Relaxed structures: P63/mmc C(0001) on I41md NbP(001)

15 cells of C(0001) on 7 of NbP(001), with [1-210] along [2-10]; the film is strained by +1.6% and −2.2% in the plane and +0.1% along its normal. The learned potential PET-MAD placed the film on the substrate, for up to three pairs of terminations. DFT then relaxed up to 6 Å on each side of the interface, with the rest of the substrate held and the rest of the film rigid, and the same atoms of each slab alone.

The interface (C120Nb35P35), relaxed in r2SCAN+rVV10:
190
Lattice="3.3343 6.6686 0 -10.0029 3.3343 0 0 0 38.4" pbc="T T F"
P -1.667 1.659 6.78
P -8.335 4.993 6.78
P -5.001 4.993 6.78
P -1.667 4.993 6.78
P 1.668 4.993 6.78
P -5.001 8.327 6.78
P -1.667 8.327 6.78
Nb -6.665 3.326 7.663
Nb -3.331 3.326 7.663
Nb 0.003 3.326 7.663
Nb -6.665 6.66 7.663
Nb -3.331 6.66 7.663
Nb 0.003 6.66 7.663
Nb -6.665 9.994 7.663
P -3.333 1.66 9.6
P 0.002 1.66 9.6
P -6.667 4.994 9.6
P -3.333 4.994 9.6
P 0.002 4.994 9.6
P -6.667 8.328 9.6
P -3.333 8.328 9.6
Nb -8.335 3.328 10.566
Nb -5 3.328 10.566
Nb -1.666 3.328 10.566
Nb -8.335 6.662 10.566
Nb -5 6.662 10.566
Nb -1.666 6.662 10.566
Nb 1.668 6.662 10.566
P 0 0 12.456
P -6.669 3.334 12.456
P -3.334 3.334 12.456
P 0 3.334 12.456
P -6.669 6.669 12.456
P -3.334 6.669 12.456
P 0 6.669 12.456
Nb -5.002 1.667 13.399
Nb -1.667 1.667 13.399
Nb -8.336 5.002 13.399
Nb -5.002 5.001 13.399
Nb -1.667 5.002 13.399
Nb 1.667 5.002 13.399
Nb -5.002 8.336 13.399
P -8.332 3.329 15.307
P -5.002 3.333 15.309
P -1.667 3.334 15.305
P -8.329 6.67 15.307
P -4.997 6.673 15.305
P -1.666 6.675 15.302
P 1.671 6.664 15.302
Nb 0.005 1.66 16.244
Nb -3.333 1.664 16.262
Nb -6.664 5.006 16.251
Nb -3.331 5.008 16.253
Nb 0.005 5.006 16.262
Nb -6.662 8.337 16.282
Nb -3.337 8.333 16.282
P -1.661 1.627 18.144
P -1.641 5.039 18.134
P -8.331 4.986 18.155
P -5.013 5.039 18.165
P 1.65 5.016 18.151
P -4.997 8.32 18.197
P -1.654 8.327 18.157
Nb -6.639 3.34 19.043
Nb -0.006 3.295 18.996
Nb -3.319 3.378 18.96
Nb 3.316 6.641 19.09
Nb -6.717 6.678 19.065
Nb -3.275 6.657 19.158
Nb -0.002 6.688 19.219
C -3.56 2.911 21.236
C -1.107 3.114 21.212
C -4.83 3.507 21.248
C -2.388 3.72 21.17
C -3.49 1.486 21.263
C -6.009 2.685 21.262
C 1.334 3.328 21.252
C 0.067 3.924 21.253
C -2.459 5.139 21.252
C 0 5.352 21.261
C 2.455 5.574 21.286
C -1.27 5.933 21.3
C 1.177 6.162 21.31
C -1.331 7.348 21.291
C -7.484 7.485 21.264
C -2.614 7.927 21.274
C -2.217 0.912 21.388
C 0.224 1.121 21.436
C -1.053 1.708 21.393
C -7.278 3.266 21.39
C -7.346 4.679 21.426
C -6.155 5.491 21.441
C -3.729 5.715 21.434
C -6.22 6.903 21.436
C -5.116 9.116 21.45
C -4.892 4.91 21.468
C -8.607 5.255 21.46
C -3.785 7.128 21.452
C -5.053 7.721 21.482
C -6.382 9.711 21.452
C -2.156 0.754 24.626
C -4.667 1.941 24.633
C -2.221 2.163 24.618
C 0.225 2.385 24.64
C -3.489 2.754 24.624
C -1.044 2.976 24.619
C 1.402 3.2 24.649
C -3.555 4.163 24.638
C -1.11 4.386 24.613
C 1.336 4.609 24.635
C -2.378 4.978 24.625
C 0.067 5.199 24.619
C -2.444 6.387 24.639
C 0.001 6.608 24.621
C 2.446 6.832 24.645
C -1.267 7.2 24.627
C 0.29 0.976 24.658
C -5.935 2.533 24.659
C -8.444 3.721 24.677
C -5.999 3.942 24.673
C -7.267 4.534 24.68
C -4.822 4.756 24.666
C 2.513 5.423 24.652
C -7.333 5.943 24.674
C -4.888 6.165 24.678
C -6.156 6.757 24.681
C -3.712 6.979 24.667
C -6.222 8.166 24.675
C -3.777 8.388 24.674
C -5.045 8.98 24.682
C -2.127 0.725 27.994
C 0.318 0.948 27.994
C -3.394 1.317 27.994
C -0.949 1.539 27.994
C -5.906 2.504 27.994
C -3.461 2.726 27.994
C -1.016 2.948 27.994
C -7.173 3.095 27.994
C 1.429 3.171 27.994
C -4.728 3.318 27.994
C -2.283 3.54 27.994
C 0.162 3.762 27.994
C -7.24 4.504 27.994
C -4.795 4.727 27.994
C -2.35 4.949 27.994
C -8.507 5.096 27.994
C 0.095 5.171 27.994
C -6.062 5.318 27.994
C 2.541 5.393 27.994
C -3.616 5.54 27.994
C -1.171 5.763 27.994
C 1.274 5.985 27.994
C -6.129 6.727 27.994
C -3.684 6.949 27.994
C -1.238 7.172 27.994
C -7.395 7.319 27.994
C -4.95 7.541 27.994
C -2.505 7.763 27.994
C -5.017 8.95 27.994
C -6.284 9.542 27.994
C -2.094 0.727 31.513
C 0.351 0.949 31.513
C -4.606 1.914 31.513
C -2.161 2.136 31.513
C 0.284 2.358 31.513
C -5.873 2.505 31.513
C -3.428 2.728 31.513
C -0.983 2.95 31.513
C 1.462 3.172 31.513
C -8.385 3.692 31.513
C -5.94 3.914 31.513
C -3.495 4.137 31.513
C -1.05 4.359 31.513
C -7.207 4.506 31.513
C 1.395 4.581 31.513
C -4.762 4.728 31.513
C -2.317 4.95 31.513
C 0.129 5.173 31.513
C 2.574 5.395 31.513
C -7.274 5.915 31.513
C -4.829 6.137 31.513
C -2.384 6.359 31.513
C 0.062 6.582 31.513
C -6.095 6.729 31.513
C 2.507 6.804 31.513
C -3.65 6.951 31.513
C -1.205 7.173 31.513
C -6.162 8.138 31.513
C -3.717 8.36 31.513
C -4.984 8.952 31.513

The strained slab of P63/mmc C(0001) alone (C120), relaxed in r2SCAN+rVV10:
120
Lattice="3.3343 6.6686 0 -10.0029 3.3343 0 0 0 24" pbc="T T F"
C -2.127 0.835 6.936
C 0.32 1.057 6.936
C -3.398 1.421 6.936
C -0.949 1.647 6.935
C -5.907 2.612 6.936
C -3.461 2.831 6.936
C -1.014 3.056 6.938
C -7.174 3.207 6.936
C 1.431 3.282 6.937
C -4.729 3.424 6.938
C -2.284 3.644 6.938
C 0.162 3.871 6.935
C -7.238 4.617 6.936
C -4.794 4.834 6.939
C -2.351 5.053 6.936
C -8.507 5.207 6.939
C 0.093 5.28 6.936
C -6.06 5.429 6.935
C 2.538 5.505 6.937
C -3.617 5.647 6.936
C -1.175 5.867 6.936
C 1.269 6.094 6.939
C -6.127 6.839 6.936
C -3.687 7.056 6.935
C -1.242 7.277 6.939
C -7.395 7.43 6.936
C -4.951 7.655 6.939
C -2.51 7.87 6.936
C -5.018 9.064 6.938
C -6.287 9.651 6.935
C -2.082 0.847 10.335
C 0.366 1.065 10.334
C -4.595 2.032 10.336
C -2.151 2.255 10.336
C 0.298 2.477 10.335
C -5.866 2.622 10.334
C -3.417 2.845 10.335
C -0.974 3.068 10.336
C 1.476 3.289 10.337
C -8.369 3.807 10.336
C -5.926 4.032 10.336
C -3.479 4.253 10.336
C -1.035 4.479 10.334
C -7.195 4.625 10.336
C 1.411 4.696 10.336
C -4.747 4.843 10.336
C -2.304 5.07 10.335
C 0.144 5.291 10.336
C 2.584 5.514 10.335
C -7.262 6.033 10.334
C -4.813 6.252 10.336
C -2.371 6.478 10.336
C 0.077 6.7 10.336
C -6.083 6.844 10.334
C 2.52 6.923 10.335
C -3.637 7.068 10.336
C -1.192 7.289 10.336
C -6.153 8.255 10.336
C -3.707 8.475 10.335
C -4.975 9.067 10.336
C -2.108 0.822 13.737
C 0.337 1.044 13.737
C -3.374 1.414 13.737
C -0.929 1.636 13.737
C -5.886 2.6 13.737
C -3.441 2.823 13.737
C -0.996 3.045 13.737
C -7.153 3.192 13.737
C 1.449 3.267 13.737
C -4.708 3.414 13.737
C -2.263 3.636 13.737
C 0.182 3.859 13.737
C -7.22 4.601 13.737
C -4.775 4.823 13.737
C -2.33 5.045 13.737
C -8.487 5.192 13.737
C 0.115 5.268 13.737
C -6.042 5.415 13.737
C 2.56 5.49 13.737
C -3.596 5.637 13.737
C -1.151 5.859 13.737
C 1.294 6.082 13.737
C -6.109 6.824 13.737
C -3.664 7.046 13.737
C -1.219 7.268 13.737
C -7.375 7.415 13.737
C -4.93 7.638 13.737
C -2.485 7.86 13.737
C -4.997 9.047 13.737
C -6.264 9.638 13.737
C -2.074 0.824 17.256
C 0.371 1.046 17.256
C -4.587 2.01 17.256
C -2.141 2.233 17.256
C 0.304 2.455 17.256
C -5.853 2.602 17.256
C -3.408 2.824 17.256
C -0.963 3.047 17.256
C 1.482 3.269 17.256
C -8.365 3.789 17.256
C -5.92 4.011 17.256
C -3.475 4.233 17.256
C -1.03 4.455 17.256
C -7.187 4.603 17.256
C 1.415 4.678 17.256
C -4.742 4.825 17.256
C -2.297 5.047 17.256
C 0.149 5.269 17.256
C 2.594 5.492 17.256
C -7.254 6.011 17.256
C -4.809 6.234 17.256
C -2.364 6.456 17.256
C 0.081 6.678 17.256
C -6.075 6.825 17.256
C 2.527 6.901 17.256
C -3.63 7.048 17.256
C -1.185 7.27 17.256
C -6.143 8.234 17.256
C -3.697 8.457 17.256
C -4.964 9.048 17.256
